Relaxed point defects in Hf3SnO8 (P2)

Each is one defect in a periodic cell, named by the atoms that it adds and removes. Nearby atoms may have rearranged, and its site needn't be the most stable one. Unless it was free, the lattice is the bulk crystal's, which may come from another functional.

O in place of one Hf atom (Hf23O65Sn8, charge -2), loosely relaxed in r2SCAN:
96
Lattice="9.7646 -5.7285 -0.0118 -9.7646 -5.7285 0.0118 0.0801 -5.7285 -10.4337" pbc="T T T"
Hf -2.328 -14.337 -10.374
Hf 2.531 -14.283 -10.384
Hf 0.101 -11.409 -10.406
Hf 4.99 -11.448 -10.419
Hf -2.36 -8.579 -10.406
Hf 2.514 -8.592 -10.413
O -1.076 -12.957 -9.606
O -6.221 -10.275 -9.616
O -1.298 -10.237 -9.551
O -5.87 -13.12 -9.533
O 3.889 -13.111 -9.55
O 3.592 -10.311 -9.532
O -1.175 -7.399 -9.474
O -1.158 -15.431 -9.1
O 1.33 -9.106 -8.79
O 1.46 -14.732 -8.728
O 1.164 -11.959 -8.723
O -3.72 -11.869 -8.697
O 6.059 -11.855 -8.689
O -3.542 -9.041 -8.723
O 6.165 -9.029 -8.743
O 1.357 -6.304 -8.594
Hf -0.109 -13.685 -7.956
Hf 0.071 -7.624 -7.976
Sn -7.273 -10.631 -7.836
Sn -2.376 -10.59 -7.828
Sn 2.454 -10.645 -7.84
Sn 7.382 -10.56 -7.772
Hf -4.808 -7.756 -7.795
Hf 4.924 -7.75 -7.807
O -1.11 -11.944 -6.98
O 3.549 -9.009 -6.965
O 3.796 -11.903 -6.92
O -6.161 -9.025 -6.929
O -1.27 -9.025 -6.928
O -1.093 -6.146 -6.882
O 3.845 -6.131 -6.902
O 8.463 -9.007 -6.697
O 1.039 -13.199 -6.184
O -3.481 -10.255 -6.101
O 1.393 -10.297 -6.111
O 6.235 -10.236 -6.086
O -3.743 -7.388 -6.093
O 1.067 -7.404 -6.057
O 5.998 -7.39 -6.073
O 1.401 -4.541 -6.104
Hf 0.015 -11.545 -5.298
Hf -7.321 -8.58 -5.262
Hf -2.325 -8.585 -5.257
Hf 2.451 -8.573 -5.263
Hf -4.826 -11.456 -5.195
Hf -4.838 -5.757 -5.199
Hf 0.044 -5.746 -5.196
Hf 7.339 -8.56 -5.109
O -1.288 -10.255 -4.347
O 3.594 -10.243 -4.347
O -5.936 -7.402 -4.328
O -1.042 -7.383 -4.282
O 3.833 -7.385 -4.322
O -1.323 -4.528 -4.262
O 3.587 -4.516 -4.327
O -1.084 -13.062 -4.234
O 1.215 -11.967 -3.638
O -3.534 -9.019 -3.553
O 1.374 -9.014 -3.58
O 1.367 -3.33 -3.565
O 6.201 -9.039 -3.451
O -3.735 -6.164 -3.487
O 1.173 -6.173 -3.488
O 6.051 -6.165 -3.465
Sn 2.45 -10.661 -2.704
Sn -2.415 -10.519 -2.637
Hf -4.862 -7.771 -2.603
Hf 0.065 -7.792 -2.572
Hf 4.853 -7.779 -2.583
Sn -2.411 -4.888 -2.567
Sn 2.489 -4.874 -2.62
Hf 0.137 -2.068 -2.566
O -0.808 -11.645 -1.801
O 3.453 -9.041 -1.707
O -1.427 -8.892 -1.741
O 3.784 -6.166 -1.702
O -5.985 -6.146 -1.745
O -1.042 -6.112 -1.719
O 3.642 -3.347 -1.677
O -1.329 -3.214 -1.691
O 0.996 -10.104 -1.268
O 1.3 -1.75 -1.059
O -3.825 -7.403 -0.87
O 1.098 -7.367 -0.857
O 5.936 -7.392 -0.883
O -3.55 -4.554 -0.894
O 1.374 -4.527 -0.938
O 6.359 -4.592 -0.847
O -0.073 -10.984 -0.734
Hf -4.889 -5.769 0.003

O in place of one Hf atom (Hf23O65Sn8, charge -4), loosely relaxed in r2SCAN:
96
Lattice="9.7646 -5.7285 -0.0118 -9.7646 -5.7285 0.0118 0.0801 -5.7285 -10.4337" pbc="T T T"
Hf -2.299 -14.329 -10.404
Hf 2.475 -14.349 -10.432
Hf 2.508 -8.614 -10.426
Hf -2.273 -8.529 -10.393
Hf 0.112 -11.582 -10.277
Hf -9.528 -11.298 -10.255
O -0.588 -13.502 -9.557
O 3.892 -13.133 -9.564
O -1.72 -12.505 -9.57
O 8.399 -10.328 -9.559
O -5.881 -13.123 -9.541
O -6.082 -10.248 -9.545
O 3.7 -10.214 -9.523
O -0.943 -7.308 -9.541
O -1.129 -10.059 -9.44
O 1.291 -15.214 -9.084
O 1.367 -11.82 -8.813
O 6.056 -11.857 -8.718
O -3.424 -8.958 -8.702
O 1.463 -9.017 -8.723
O 6.365 -8.944 -8.652
O -3.854 -11.769 -8.635
O 1.262 -6.296 -8.646
Sn -7.26 -10.604 -7.838
Sn -2.372 -10.618 -7.836
Sn 2.54 -10.611 -7.811
Sn 7.39 -10.6 -7.793
Hf 0.05 -7.861 -7.834
Hf -4.813 -7.752 -7.824
Hf 4.951 -7.73 -7.807
O -6.202 -8.982 -6.983
O -1.145 -6.31 -6.988
O 3.867 -11.87 -6.93
O -1.283 -9.053 -6.864
O 3.596 -8.984 -6.93
O 3.794 -6.16 -6.888
O -1.241 -11.861 -6.815
O 8.61 -9.488 -6.569
O 6.197 -10.257 -6.101
O -3.554 -10.217 -6.11
O 1.369 -10.187 -6.144
O -3.757 -7.4 -6.078
O 1.069 -7.35 -6.111
O 6.007 -7.411 -6.075
O 1.464 -4.555 -6.101
O 1.254 -13.011 -5.928
Hf 0.03 -11.57 -5.366
Hf -0.106 -5.581 -5.377
Hf 2.438 -8.532 -5.258
Hf -7.325 -8.59 -5.236
Hf -2.379 -8.625 -5.197
Hf 7.431 -8.628 -5.217
Hf -4.834 -5.766 -5.175
Hf 4.936 -5.733 -5.191
O 3.567 -10.239 -4.37
O -1.087 -7.316 -4.369
O -1.061 -13.105 -4.261
O -1.294 -10.235 -4.296
O -5.911 -7.41 -4.314
O 3.842 -7.388 -4.319
O 3.602 -4.537 -4.274
O -1.338 -4.525 -4.175
O 1.387 -8.928 -3.551
O 1.091 -6.073 -3.596
O 1.107 -11.816 -3.461
O -3.508 -9.012 -3.489
O 6.251 -9.008 -3.488
O 6.049 -6.133 -3.475
O 1.364 -3.23 -3.483
O -3.745 -6.14 -3.441
Sn 2.474 -10.571 -2.679
Hf 0.027 -7.654 -2.669
Sn -2.353 -10.587 -2.578
Hf -4.865 -7.788 -2.59
Hf 4.915 -7.75 -2.604
Sn 2.399 -4.863 -2.612
Hf 0.053 -1.911 -2.554
Sn -2.411 -4.857 -2.516
O 3.589 -9.012 -1.711
O -1.306 -8.95 -1.714
O -5.978 -6.137 -1.74
O -1.064 -6.133 -1.703
O 3.779 -6.128 -1.731
O 3.544 -3.287 -1.699
O -1.316 -3.208 -1.671
O 8.715 -6.082 -1.623
O 1.38 -10.221 -1.035
O 1.171 -7.339 -0.989
O -3.827 -7.422 -0.872
O 5.988 -7.374 -0.884
O 1.328 -4.522 -0.873
O 6.229 -4.498 -0.904
O -3.476 -4.529 -0.803
O 1.14 -1.584 -0.827
Hf -4.886 -5.761 -0.01
Hf 4.884 -5.738 -0.019

O in place of one Hf atom (Hf23O65Sn8, charge -6), loosely relaxed in r2SCAN:
96
Lattice="9.7646 -5.7285 -0.0118 -9.7646 -5.7285 0.0118 0.0801 -5.7285 -10.4337" pbc="T T T"
Hf 0.066 -11.603 -10.366
Hf -2.305 -8.557 -10.408
Hf -9.527 -11.384 -10.298
O -1.153 -13.063 -9.812
O -5.876 -13.176 -9.566
O 3.915 -13.168 -9.606
O -6.06 -10.28 -9.57
O 8.452 -10.317 -9.583
O -1.258 -10.258 -9.512
O 3.654 -10.29 -9.514
O -0.92 -7.421 -9.521
O 1.317 -15.152 -9.065
O 1.365 -11.942 -8.958
O 6.132 -11.93 -8.815
O 1.403 -9.114 -8.778
O -3.739 -11.908 -8.721
O -3.464 -9.025 -8.736
O 6.298 -9.024 -8.739
O 1.284 -6.313 -8.657
Sn -7.257 -10.566 -7.861
Sn -2.406 -10.666 -7.827
Sn 7.372 -10.615 -7.834
Hf 0.112 -7.896 -7.793
Hf -4.82 -7.768 -7.848
Hf 4.942 -7.812 -7.813
Sn 2.406 -10.792 -7.739
O 4.061 -11.765 -7.079
O -1.351 -9.045 -6.964
O -6.277 -8.894 -6.997
O -1.124 -6.308 -7.021
O 3.811 -6.145 -6.978
O 3.537 -9.006 -6.949
O -1.302 -11.953 -6.773
O 8.6 -9.476 -6.699
O 1.725 -12.423 -6.253
O 1.164 -9.99 -6.238
O -3.574 -10.219 -6.142
O 6.248 -10.211 -6.102
O -3.754 -7.38 -6.116
O 6.017 -7.412 -6.112
O 1.096 -7.255 -6.11
O 1.433 -4.465 -6.149
Hf -0.114 -5.524 -5.421
Hf 0.024 -11.626 -5.345
Hf 4.942 -11.456 -5.257
Hf 2.399 -8.537 -5.286
Hf -7.589 -8.388 -5.284
Hf 7.65 -8.437 -5.266
Hf -2.381 -8.6 -5.238
Hf 4.863 -5.707 -5.236
O 0.072 -13.707 -4.991
O 3.522 -10.243 -4.428
O -1.206 -10.097 -4.373
O -5.956 -7.384 -4.372
O 3.796 -7.375 -4.377
O -1.122 -7.241 -4.44
O 3.546 -4.483 -4.38
O -1.305 -4.408 -4.21
O -1.541 -12.571 -3.892
O -3.5 -9.002 -3.561
O 1.378 -8.918 -3.555
O 6.28 -8.928 -3.562
O 1.074 -6.05 -3.636
O 1.129 -11.8 -3.495
O -3.759 -6.111 -3.501
O 5.835 -6.03 -3.478
O 1.519 -3.188 -3.353
Sn -2.294 -10.739 -2.714
Sn 2.487 -10.56 -2.685
Hf -4.89 -7.811 -2.68
Hf -0.039 -7.654 -2.733
Hf 4.906 -7.739 -2.665
Sn 2.439 -4.866 -2.669
Hf 0.001 -1.923 -2.701
Sn -2.447 -4.799 -2.595
O -1.32 -8.999 -1.81
O 3.569 -9.001 -1.759
O -5.967 -6.147 -1.778
O -1.09 -6.084 -1.825
O 3.728 -6.176 -1.732
O 3.644 -3.337 -1.676
O -1.323 -3.209 -1.683
O 8.774 -6.085 -1.566
O 1.416 -10.273 -1.009
O 1.071 -7.42 -1.023
O 6.258 -4.621 -1.012
O -3.816 -7.45 -0.942
O 5.983 -7.421 -0.938
O 1.364 -4.572 -0.928
O -3.52 -4.54 -0.87
O 1.126 -1.66 -0.886
Hf -2.402 -8.669 -0.061
Hf 2.368 -8.599 -0.019
Hf -4.878 -5.821 -0.036
Hf 4.873 -5.734 -0.049
Hf 2.411 -2.967 -0.022

O in place of one Hf atom (Hf23O65Sn8, charge +3, atomic moments summing to 2.5 μB), loosely relaxed in r2SCAN:
96
Lattice="9.7646 -5.7285 -0.0118 -9.7646 -5.7285 0.0118 0.0801 -5.7285 -10.4337" pbc="T T T"
Hf -4.851 -11.442 -10.415
Hf 2.552 -8.627 -10.404
Hf 2.542 -14.145 -10.331
O -0.779 -15.881 -9.773
O -5.827 -13.134 -9.55
O -6.256 -10.225 -9.593
O -1.012 -7.395 -9.646
O -0.999 -13.096 -9.528
O 3.91 -13.039 -9.496
O -1.279 -10.253 -9.515
O 3.668 -10.247 -9.505
O 6.166 -11.894 -8.757
O 1.374 -9.117 -8.755
O -3.5 -9.035 -8.751
O 6.454 -9.042 -8.802
O 1.4 -14.736 -8.701
O -3.683 -11.903 -8.748
O 1.226 -11.938 -8.744
O 1.429 -6.361 -8.464
Hf 0.024 -7.843 -7.917
Hf 0.044 -13.446 -7.786
Sn -7.19 -10.551 -7.781
Sn -2.392 -10.618 -7.818
Sn 2.512 -10.627 -7.822
Hf 4.988 -7.774 -7.833
Hf -4.767 -7.748 -7.784
Sn 7.327 -10.603 -7.735
O 3.884 -6.159 -6.966
O -1.043 -6.141 -7.044
O -1.067 -11.882 -6.883
O 3.86 -11.869 -6.947
O 8.498 -9.05 -6.93
O -6.136 -8.983 -6.905
O -1.293 -9.018 -6.923
O 3.596 -8.993 -6.938
O 1.114 -7.368 -6.207
O 1.102 -13.096 -6.052
O 1.404 -10.259 -6.099
O -3.506 -10.224 -6.122
O 6.233 -10.179 -6.102
O 6.042 -7.369 -6.112
O -3.712 -7.325 -6.1
O 1.418 -4.507 -6.116
Hf 2.477 -8.573 -5.262
Hf 0.031 -5.711 -5.271
Hf -4.842 -11.458 -5.215
Hf 0.05 -11.443 -5.162
Hf 4.926 -11.446 -5.223
Hf -7.297 -8.594 -5.194
Hf -2.393 -8.594 -5.225
Hf 7.375 -8.564 -5.182
O -1.018 -7.37 -4.39
O -1.337 -10.236 -4.322
O 3.615 -10.18 -4.346
O 3.807 -7.368 -4.34
O -5.968 -7.327 -4.331
O -1.324 -4.533 -4.345
O 3.587 -4.499 -4.317
O -1.027 -13.094 -4.223
O 1.147 -6.151 -3.554
O -3.55 -8.985 -3.521
O 1.351 -9.05 -3.517
O 6.251 -8.994 -3.511
O 5.961 -6.159 -3.484
O -3.767 -6.145 -3.495
O 1.376 -3.288 -3.509
O 1.133 -11.869 -3.403
Sn 2.52 -10.606 -2.712
Hf 0.039 -7.717 -2.652
Sn -2.495 -10.552 -2.646
Hf 4.857 -7.775 -2.618
Hf -4.921 -7.748 -2.641
Sn -2.426 -4.897 -2.621
Sn 2.474 -4.886 -2.618
Hf 0.084 -2.101 -2.477
O 8.429 -6.354 -1.991
O -1.321 -9.005 -1.74
O -6.064 -6.159 -1.691
O -1.145 -6.207 -1.695
O 3.767 -6.174 -1.691
O -1.299 -3.385 -1.677
O 3.584 -3.306 -1.686
O 3.392 -9.043 -1.647
O 1.08 -7.37 -0.911
O 5.905 -7.407 -0.888
O -3.828 -7.314 -0.943
O -3.586 -4.524 -0.93
O 1.368 -4.539 -0.916
O 6.341 -4.498 -0.843
O 1.069 -1.71 -0.775
O 0.865 -10.152 -0.678
Hf -2.46 -8.417 -0.107
O 0.006 -10.867 -0.001
Hf 0 -5.712 -0.002
Hf 4.923 -5.705 -0.022
Hf -2.503 -2.925 -0.049

O in place of one Hf atom (Hf23O65Sn8, charge +1, atomic moments summing to 0.8 μB), loosely relaxed in r2SCAN:
96
Lattice="9.7646 -5.7285 -0.0118 -9.7646 -5.7285 0.0118 0.0801 -5.7285 -10.4337" pbc="T T T"
O 0.101 -16.612 -10.43
Hf -4.825 -11.429 -10.414
Hf 2.523 -8.576 -10.433
Hf 2.509 -14.189 -10.326
O -0.809 -15.862 -9.744
O -6.228 -10.226 -9.575
O -5.826 -13.125 -9.547
O -0.992 -13.096 -9.54
O 3.89 -13.055 -9.514
O -1.293 -10.265 -9.53
O 3.665 -10.243 -9.507
O -1.125 -7.438 -9.468
O 6.456 -9.046 -8.805
O 1.437 -14.716 -8.656
O -3.685 -11.906 -8.731
O 1.215 -11.908 -8.742
O 6.108 -11.865 -8.738
O 1.392 -9.053 -8.75
O -3.531 -9.044 -8.745
O 1.406 -6.323 -8.596
Hf -0.014 -7.798 -7.917
Hf 4.992 -7.795 -7.85
Hf 0.053 -13.454 -7.804
Sn -7.194 -10.558 -7.784
Sn -2.402 -10.6 -7.824
Sn 2.51 -10.603 -7.832
Sn 7.361 -10.614 -7.773
Hf -4.781 -7.74 -7.799
O 3.865 -6.174 -6.967
O -1.03 -6.124 -6.992
O -1.067 -11.874 -6.924
O 3.834 -11.873 -6.936
O -6.12 -8.998 -6.897
O -1.297 -9.031 -6.903
O 3.605 -8.998 -6.926
O 8.499 -9.041 -6.949
O 1.119 -13.102 -6.077
O 1.405 -10.273 -6.1
O -3.509 -10.248 -6.109
O 6.245 -10.209 -6.127
O 1.109 -7.382 -6.13
O 6.034 -7.388 -6.12
O -3.726 -7.343 -6.099
O 1.425 -4.519 -6.113
Hf 2.456 -8.586 -5.253
Hf 0.022 -11.464 -5.195
Hf 4.919 -11.443 -5.223
Hf -7.286 -8.595 -5.206
Hf -2.397 -8.594 -5.22
Hf 7.389 -8.584 -5.195
Hf 4.923 -5.761 -5.225
Hf 0.06 -5.736 -5.241
O -1.037 -7.373 -4.36
O -1.026 -13.112 -4.309
O -1.344 -10.247 -4.325
O 3.595 -10.212 -4.317
O 3.813 -7.389 -4.331
O -5.958 -7.344 -4.326
O -1.325 -4.545 -4.337
O 3.59 -4.521 -4.329
O -3.562 -8.997 -3.527
O 1.347 -9.04 -3.5
O 6.242 -8.996 -3.521
O 5.981 -6.173 -3.482
O -3.755 -6.143 -3.502
O 1.149 -6.146 -3.513
O 1.378 -3.305 -3.536
O 1.108 -11.852 -3.444
Sn 2.478 -10.614 -2.667
Sn -2.489 -10.557 -2.641
Hf 4.853 -7.795 -2.599
Hf -4.903 -7.739 -2.626
Hf 0.028 -7.727 -2.633
Sn -2.429 -4.876 -2.606
Sn 2.484 -4.872 -2.614
Hf 0.096 -2.072 -2.522
O 8.434 -6.331 -1.858
O -1.354 -8.99 -1.781
O -1.135 -6.181 -1.695
O 3.767 -6.177 -1.706
O -6.026 -6.137 -1.698
O -1.31 -3.327 -1.688
O 3.614 -3.318 -1.692
O 3.393 -9.044 -1.644
O 1.208 -1.712 -0.973
O 1.075 -7.365 -0.897
O 5.908 -7.396 -0.89
O -3.806 -7.326 -0.923
O -3.583 -4.514 -0.929
O 1.375 -4.537 -0.907
O 6.314 -4.499 -0.857
O 0.928 -10.132 -0.706
Hf -2.429 -8.46 -0.113
Hf 0.001 -5.704 -0.002
Hf 4.906 -5.701 -0.022
Hf -2.441 -2.848 -0.005

O in place of one Hf atom (Hf23O65Sn8, charge -1, atomic moments summing to 0.9 μB), loosely relaxed in r2SCAN:
96
Lattice="9.7646 -5.7285 -0.0118 -9.7646 -5.7285 0.0118 0.0801 -5.7285 -10.4337" pbc="T T T"
Hf -2.338 -14.309 -10.393
Hf 2.552 -14.255 -10.356
Hf -4.807 -11.488 -10.424
Hf 0.097 -11.421 -10.404
Hf 4.988 -11.442 -10.429
Hf -2.359 -8.581 -10.408
Hf 2.517 -8.597 -10.408
O -1.059 -12.982 -9.572
O -6.22 -10.26 -9.61
O -1.295 -10.244 -9.555
O -5.861 -13.12 -9.538
O 3.895 -13.092 -9.541
O 3.61 -10.296 -9.525
O -1.163 -7.397 -9.491
O -1.175 -15.555 -9.23
O 1.343 -9.103 -8.785
O 1.451 -14.732 -8.724
O -3.713 -11.867 -8.7
O 1.185 -11.95 -8.725
O 6.061 -11.86 -8.706
O -3.535 -9.038 -8.722
O 6.212 -9.009 -8.743
O 1.348 -6.296 -8.619
Hf 0.079 -7.619 -7.99
Hf -0.053 -13.629 -7.917
Sn -7.268 -10.632 -7.838
Sn -2.372 -10.586 -7.827
Sn 2.464 -10.625 -7.831
Sn 7.38 -10.58 -7.804
Hf -4.797 -7.754 -7.794
Hf 4.928 -7.751 -7.81
O -1.094 -11.923 -6.962
O 3.805 -11.892 -6.93
O -6.158 -9.021 -6.937
O -1.27 -9.023 -6.928
O 3.548 -8.992 -6.949
O -1.086 -6.138 -6.905
O 3.853 -6.13 -6.911
O 8.465 -9.005 -6.777
O 1.059 -13.174 -6.154
O -3.48 -10.256 -6.099
O 1.395 -10.292 -6.095
O 6.253 -10.236 -6.107
O -3.741 -7.376 -6.096
O 1.07 -7.396 -6.056
O 6.003 -7.389 -6.076
O 1.401 -4.529 -6.117
Hf 0.013 -11.527 -5.274
Hf -7.298 -8.589 -5.265
Hf -2.334 -8.589 -5.272
Hf 2.439 -8.571 -5.249
Hf -4.829 -5.742 -5.213
Hf 0.042 -5.737 -5.223
Hf 4.941 -5.736 -5.211
Hf 7.355 -8.568 -5.141
O 3.604 -10.226 -4.359
O -1.299 -10.253 -4.318
O -5.946 -7.381 -4.334
O -1.058 -7.366 -4.308
O 3.828 -7.384 -4.317
O -1.318 -4.52 -4.278
O 3.59 -4.519 -4.331
O -1.074 -13.069 -4.24
O 1.189 -11.941 -3.577
O -3.544 -8.991 -3.555
O 1.375 -3.336 -3.568
O 1.358 -9.031 -3.523
O 6.206 -9.022 -3.479
O 1.166 -6.164 -3.498
O 6.048 -6.155 -3.451
O -3.749 -6.145 -3.487
Sn 2.477 -10.647 -2.727
Sn -2.455 -10.486 -2.643
Hf -4.88 -7.756 -2.611
Hf 4.854 -7.783 -2.584
Hf 0.032 -7.73 -2.608
Sn -2.425 -4.87 -2.579
Sn 2.497 -4.878 -2.622
Hf 0.14 -2.106 -2.581
O -0.828 -11.653 -1.712
O 3.421 -9.06 -1.693
O -1.388 -8.924 -1.732
O 3.772 -6.183 -1.7
O -6.013 -6.145 -1.733
O -1.067 -6.112 -1.714
O 3.63 -3.342 -1.687
O -1.335 -3.22 -1.698
O 0.957 -10.277 -1.113
O 1.258 -1.772 -1.039
O -3.826 -7.388 -0.885
O 1.065 -7.429 -0.86
O 5.933 -7.39 -0.886
O 1.378 -4.552 -0.932
O 6.34 -4.568 -0.864
O -3.565 -4.542 -0.905
O -0.043 -11.106 -0.655

O in place of one Hf atom (Hf23O65Sn8, charge -3, atomic moments summing to 0.9 μB), loosely relaxed in r2SCAN:
96
Lattice="9.7646 -5.7285 -0.0118 -9.7646 -5.7285 0.0118 0.0801 -5.7285 -10.4337" pbc="T T T"
Hf 2.469 -14.352 -10.416
Hf 2.542 -8.568 -10.423
Hf -2.286 -8.526 -10.401
Hf 0.209 -11.42 -10.316
Hf -9.539 -11.325 -10.269
O -0.563 -13.55 -9.671
O 3.884 -13.129 -9.553
O -5.86 -13.107 -9.526
O -1.632 -12.688 -9.533
O 8.391 -10.352 -9.547
O -6.077 -10.253 -9.538
O 3.684 -10.21 -9.53
O -1.183 -10.125 -9.471
O -0.939 -7.337 -9.526
O 1.297 -15.183 -9.048
O 1.354 -11.819 -8.817
O 1.44 -9.029 -8.757
O 6.051 -11.86 -8.718
O -3.766 -11.809 -8.667
O -3.437 -8.955 -8.702
O 6.342 -8.976 -8.664
O 1.271 -6.292 -8.654
Sn -7.254 -10.595 -7.832
Sn -2.398 -10.567 -7.805
Sn 2.538 -10.597 -7.807
Sn 7.378 -10.612 -7.775
Hf 0.071 -7.841 -7.811
Hf -4.816 -7.739 -7.806
Hf 4.966 -7.73 -7.792
O -6.202 -8.974 -6.98
O -1.128 -6.296 -6.968
O 3.859 -11.86 -6.924
O -1.232 -11.849 -6.861
O -1.291 -9.026 -6.873
O 3.589 -8.969 -6.93
O 3.824 -6.141 -6.91
O 8.59 -9.455 -6.591
O 1.361 -10.178 -6.155
O 6.193 -10.254 -6.094
O -3.56 -10.197 -6.099
O -3.755 -7.385 -6.072
O 6.015 -7.402 -6.075
O 1.084 -7.338 -6.092
O 1.467 -4.549 -6.094
O 1.25 -13.005 -5.951
Hf 0.022 -11.573 -5.39
Hf -0.087 -5.577 -5.35
Hf -7.324 -8.574 -5.244
Hf -2.377 -8.605 -5.183
Hf 7.429 -8.628 -5.214
Hf 2.432 -8.545 -5.236
Hf -4.84 -5.756 -5.166
Hf 4.937 -5.732 -5.192
O 3.557 -10.236 -4.358
O -1.058 -13.1 -4.273
O -1.296 -10.235 -4.324
O -5.913 -7.399 -4.313
O 3.836 -7.382 -4.325
O -1.083 -7.308 -4.342
O 3.615 -4.523 -4.289
O -1.33 -4.518 -4.172
O 1.088 -6.066 -3.553
O 1.109 -11.817 -3.471
O -3.505 -9.013 -3.484
O 6.245 -9.017 -3.481
O 1.376 -8.921 -3.525
O 6.045 -6.146 -3.479
O 1.37 -3.225 -3.493
O -3.738 -6.139 -3.435
Sn 2.468 -10.575 -2.665
Sn -2.347 -10.611 -2.62
Hf -4.865 -7.777 -2.602
Hf 4.906 -7.763 -2.611
Hf 0.016 -7.648 -2.645
Sn 2.431 -4.841 -2.641
Hf 0.056 -1.91 -2.566
Sn -2.409 -4.857 -2.511
O -1.317 -8.975 -1.713
O 3.575 -9.011 -1.705
O -5.975 -6.137 -1.728
O 3.76 -6.131 -1.731
O 3.553 -3.278 -1.697
O -1.305 -3.215 -1.662
O -1.08 -6.128 -1.64
O 8.701 -6.095 -1.63
O 1.371 -10.226 -1.013
O -3.82 -7.439 -0.863
O 5.972 -7.382 -0.885
O 1.138 -7.33 -0.937
O 1.355 -4.477 -0.897
O 6.21 -4.538 -0.929
O -3.487 -4.521 -0.812
O 1.142 -1.581 -0.833
Hf -2.474 -8.739 -0.022
Hf -4.875 -5.753 -0.007
Hf 4.85 -5.768 -0.01

O in place of one Hf atom (Hf23O65Sn8, charge -5, atomic moments summing to 0.9 μB), loosely relaxed in r2SCAN:
96
Lattice="9.7646 -5.7285 -0.0118 -9.7646 -5.7285 0.0118 0.0801 -5.7285 -10.4337" pbc="T T T"
Hf 0.072 -11.576 -10.351
Hf -2.325 -8.558 -10.399
Hf -9.542 -11.33 -10.287
O -1.153 -13.023 -9.779
O 3.894 -13.158 -9.596
O -5.884 -13.147 -9.567
O -6.066 -10.265 -9.565
O 8.425 -10.297 -9.587
O 3.666 -10.256 -9.534
O -1.252 -10.225 -9.499
O -0.948 -7.381 -9.544
O 1.305 -15.163 -9.078
O 1.363 -11.888 -8.933
O 6.094 -11.925 -8.801
O 1.411 -9.077 -8.78
O -3.74 -11.894 -8.73
O -3.467 -9.016 -8.719
O 6.3 -9.006 -8.712
O 1.256 -6.292 -8.656
Sn -7.261 -10.573 -7.862
Sn -2.402 -10.666 -7.826
Sn 2.456 -10.703 -7.802
Sn 7.353 -10.64 -7.849
Hf 0.075 -7.873 -7.83
Hf -4.836 -7.774 -7.84
Hf 4.937 -7.782 -7.82
O 3.996 -11.783 -7.042
O 3.543 -8.989 -6.957
O -6.256 -8.932 -6.98
O -1.162 -6.346 -7.017
O 3.815 -6.138 -6.963
O -1.315 -9.074 -6.94
O -1.302 -11.947 -6.778
O 8.605 -9.537 -6.725
O 1.71 -12.554 -6.266
O 1.247 -10.079 -6.209
O -3.574 -10.216 -6.143
O 6.24 -10.216 -6.107
O -3.762 -7.388 -6.112
O 6.009 -7.41 -6.114
O 1.077 -7.299 -6.129
O 1.447 -4.513 -6.132
Hf 0.038 -11.616 -5.359
Hf -0.122 -5.558 -5.434
O 0.144 -13.675 -5.256
Hf -7.511 -8.474 -5.254
Hf 2.406 -8.535 -5.281
Hf 7.612 -8.499 -5.326
Hf -2.38 -8.613 -5.244
Hf -4.821 -5.728 -5.232
Hf 4.888 -5.714 -5.225
O -1.258 -10.179 -4.351
O 3.532 -10.239 -4.419
O -5.949 -7.39 -4.364
O 3.811 -7.372 -4.368
O -1.116 -7.27 -4.428
O 3.558 -4.489 -4.354
O -1.283 -4.404 -4.227
O 8.348 -7.09 -3.975
O 6.268 -8.96 -3.571
O 1.364 -8.927 -3.563
O 1.081 -6.064 -3.64
O 1.128 -11.838 -3.506
O -3.5 -8.996 -3.547
O -3.752 -6.112 -3.497
O 5.939 -6.065 -3.49
O 1.445 -3.204 -3.378
Sn 2.473 -10.564 -2.698
Hf -4.883 -7.79 -2.665
Hf 4.922 -7.755 -2.667
Hf -0.027 -7.637 -2.714
Sn 2.424 -4.871 -2.66
Sn -2.331 -10.636 -2.65
Sn -2.434 -4.791 -2.604
Hf 0.017 -1.921 -2.587
O -1.329 -8.96 -1.774
O 3.569 -8.999 -1.761
O 3.744 -6.162 -1.751
O -5.977 -6.139 -1.777
O -1.08 -6.067 -1.82
O 3.608 -3.307 -1.7
O -1.32 -3.212 -1.657
O 8.749 -6.051 -1.595
O 1.401 -10.257 -1.028
O 1.08 -7.394 -1.006
O 6.226 -4.578 -0.982
O -3.821 -7.427 -0.93
O 5.976 -7.409 -0.93
O -3.52 -4.524 -0.877
O 1.36 -4.54 -0.927
O 1.117 -1.618 -0.851
Hf 4.866 -5.744 -0.057
Hf -2.413 -8.619 -0.015
Hf 2.37 -8.603 -0.025
Hf -4.882 -5.792 -0.042
Hf 2.426 -2.934 -0.027
